Relaxed structures from a DFT study of Bi on Si's site next to interstitial C in Si (Fd-3m)

They can include metastable forms, forms that only their symmetry keeps from distorting, and reference structures, such as a clean host or a free molecule. Many lattices were held, and may come from another functional. Learned potentials proposed many of the starting structures, and made any amorphous part.

A supercell with the defect (1 Bi, 1 C and 215 Si atoms, charge +1), relaxed in r2SCAN:
217
Lattice="16.3327 0 0 0 0 16.3327 0 -16.3327 0" pbc="T T T"
Si 0.669 -15.658 0.7
Si 6.141 -15.651 0.702
Si 11.555 -15.655 0.688
Si 3.408 -12.92 0.699
Si 8.872 -12.919 0.688
Si 14.278 -12.927 0.691
Si 0.676 -10.195 0.691
Si 6.141 -10.182 0.697
Si 11.567 -10.204 0.674
Si 3.404 -7.475 0.686
Si 8.849 -7.484 0.681
Si 14.287 -7.485 0.675
Si 0.667 -4.791 0.689
Si 6.126 -4.768 0.68
Si 11.566 -4.766 0.682
Si 3.4 -2.058 0.703
Si 14.265 -2.06 0.697
Si 8.85 -2.044 0.68
Si 4.771 -14.287 2.046
Si 10.208 -14.287 2.039
Si 15.641 -14.287 2.044
Si 2.038 -11.558 2.043
Si 7.506 -11.556 2.037
Si 12.917 -11.561 2.041
Si 4.773 -8.822 2.037
Si 10.21 -8.845 2.04
Si 15.645 -8.833 2.042
Si 2.04 -6.127 2.038
Si 7.488 -6.124 2.042
Si 12.929 -6.126 2.041
Si 4.769 -3.416 2.048
Si 10.208 -3.404 2.043
Si 15.639 -3.422 2.038
Si 2.038 -0.687 2.046
Si 7.501 -0.685 2.049
Si 12.907 -0.689 2.036
Si 8.864 -15.651 3.396
Si 14.26 -15.655 3.377
Si 3.4 -15.649 3.395
Si 0.672 -12.921 3.394
Si 6.142 -12.918 3.384
Si 11.546 -12.923 3.39
Si 3.404 -10.178 3.377
Si 8.853 -10.201 3.41
Si 14.279 -10.197 3.391
Si 0.673 -7.464 3.393
Si 6.129 -7.48 3.408
Si 11.568 -7.485 3.402
Si 3.402 -4.782 3.395
Si 8.847 -4.764 3.402
Si 14.284 -4.77 3.411
Si 0.668 -2.059 3.385
Si 6.133 -2.05 3.395
Si 11.565 -2.046 3.407
Si 2.035 -14.284 4.743
Si 7.513 -14.279 4.734
Si 12.894 -14.292 4.727
Si 15.638 -11.554 4.739
Si 4.781 -11.53 4.71
Si 2.044 -8.81 4.728
Si 2.031 -3.429 4.734
Si 4.768 -0.684 4.734
Si 15.615 -0.695 4.712
Si 10.208 -11.563 4.771
Si 7.49 -8.841 4.767
Si 12.927 -8.843 4.764
Si 4.762 -6.131 4.764
Si 10.207 -6.123 4.762
Si 15.648 -6.123 4.772
Si 7.488 -3.404 4.763
Si 12.926 -3.405 4.768
Si 10.217 -0.677 4.764
Si 0.62 -15.659 6.047
Si 3.41 -12.869 6.048
Si 6.155 -15.655 6.062
Si 11.571 -15.65 6.129
Si 8.846 -12.928 6.129
Si 14.233 -12.916 6.056
Si 0.665 -10.151 6.057
Si 6.124 -10.204 6.121
Si 11.57 -10.202 6.13
Si 3.401 -7.487 6.129
Si 8.85 -7.482 6.127
Si 14.285 -7.486 6.13
Si 0.679 -4.762 6.13
Si 6.129 -4.776 6.115
Si 11.565 -4.767 6.127
Si 3.405 -2.072 6.063
Si 8.862 -2.047 6.113
Si 14.288 -2.04 6.122
Si 15.571 -14.286 7.38
Si 4.838 -14.217 7.351
Si 2.039 -11.484 7.379
Si 1.973 -0.747 7.351
Si 7.511 -0.656 7.449
Si 10.211 -14.286 7.487
Si 7.482 -11.564 7.488
Si 12.934 -11.57 7.479
Si 4.762 -8.853 7.49
Si 10.209 -8.843 7.486
Si 15.654 -8.849 7.479
Si 2.038 -6.127 7.488
Si 7.486 -6.126 7.488
Si 12.928 -6.124 7.486
Si 4.742 -3.426 7.451
Si 10.211 -3.402 7.487
Si 15.651 -3.395 7.49
Si 12.938 -0.677 7.491
Si 3.092 -15.331 8.371
Si 0.719 -12.965 8.59
Si 6.184 -2.097 8.733
Si 14.3 -15.629 8.838
Si 6.114 -12.927 8.849
Si 11.576 -12.927 8.848
Si 14.35 -10.267 8.844
Si 3.38 -10.216 8.838
Si 8.848 -10.204 8.847
Si 0.677 -7.492 8.848
Si 6.125 -7.49 8.846
Si 11.588 -7.505 8.848
Si 8.85 -4.767 8.845
Si 14.289 -4.764 8.847
Si 11.573 -2.041 8.846
Si 8.852 -15.649 8.851
Si 3.4 -4.768 8.853
Si 0.681 -2.026 8.851
C 1.947 -14.193 9.087
Si 12.935 -14.29 10.208
Si 7.521 -14.247 10.203
Si 15.758 -11.674 10.17
Si 4.736 -11.582 10.206
Si 10.226 -11.552 10.204
Si 2.041 -8.851 10.208
Si 12.967 -8.884 10.193
Si 7.484 -8.85 10.209
Si 4.763 -6.131 10.207
Si 10.218 -6.135 10.205
Si 15.635 -6.143 10.204
Si 1.998 -3.437 10.205
Si 7.484 -3.4 10.214
Si 12.932 -3.401 10.209
Si 10.214 -0.679 10.207
Si 15.662 -0.655 10.208
Bi 4.569 -0.49 10.161
Si 2.068 -14.331 10.815
Si 11.573 -15.65 11.569
Si 8.874 -12.901 11.573
Si 14.324 -12.949 11.559
Si 0.7 -10.242 11.56
Si 6.114 -10.217 11.564
Si 11.59 -10.208 11.566
Si 3.4 -7.49 11.57
Si 8.85 -7.489 11.567
Si 14.291 -7.509 11.565
Si 0.65 -4.791 11.574
Si 6.12 -4.769 11.567
Si 11.571 -4.768 11.567
Si 8.851 -2.037 11.566
Si 14.296 -2.034 11.566
Si 6.247 -15.503 11.714
Si 3.253 -2.168 11.72
Si 0.588 -15.773 11.797
Si 3.521 -12.848 11.793
Si 10.215 -14.288 12.929
Si 7.49 -11.561 12.932
Si 12.955 -11.578 12.916
Si 15.661 -8.872 12.916
Si 4.765 -8.846 12.93
Si 10.221 -8.846 12.922
Si 2.038 -6.132 12.929
Si 7.491 -6.124 12.927
Si 12.93 -6.138 12.922
Si 10.208 -3.408 12.927
Si 15.643 -3.409 12.934
Si 12.928 -0.682 12.931
Si 15.601 -14.278 13.03
Si 2.03 -11.523 13.026
Si 4.775 -3.432 12.967
Si 7.515 -0.691 12.965
Si 4.83 -14.264 13.1
Si 2.014 -0.747 13.1
Si 14.25 -15.668 14.341
Si 8.867 -15.645 14.309
Si 0.675 -12.926 14.344
Si 11.581 -12.928 14.282
Si 3.417 -10.171 14.338
Si 8.855 -10.199 14.284
Si 14.294 -10.211 14.289
Si 0.677 -7.499 14.282
Si 6.128 -7.485 14.287
Si 11.568 -7.486 14.29
Si 3.393 -4.785 14.31
Si 8.848 -4.765 14.291
Si 14.28 -4.775 14.285
Si 6.122 -2.039 14.309
Si 11.567 -2.046 14.287
Si 3.415 -15.665 14.362
Si 6.184 -12.884 14.384
Si 0.632 -2.103 14.386
Si 10.218 -11.564 15.638
Si 7.495 -8.84 15.646
Si 12.93 -8.847 15.647
Si 15.648 -6.135 15.639
Si 12.923 -3.412 15.647
Si 2.04 -14.29 15.691
Si 7.52 -14.291 15.691
Si 12.906 -14.286 15.676
Si 15.639 -11.556 15.678
Si 4.773 -11.54 15.694
Si 2.037 -8.826 15.673
Si 4.768 -6.132 15.655
Si 10.209 -6.125 15.652
Si 2.041 -3.437 15.692
Si 7.49 -3.407 15.655
Si 4.779 -0.695 15.697
Si 10.215 -0.685 15.655
Si 15.623 -0.69 15.694
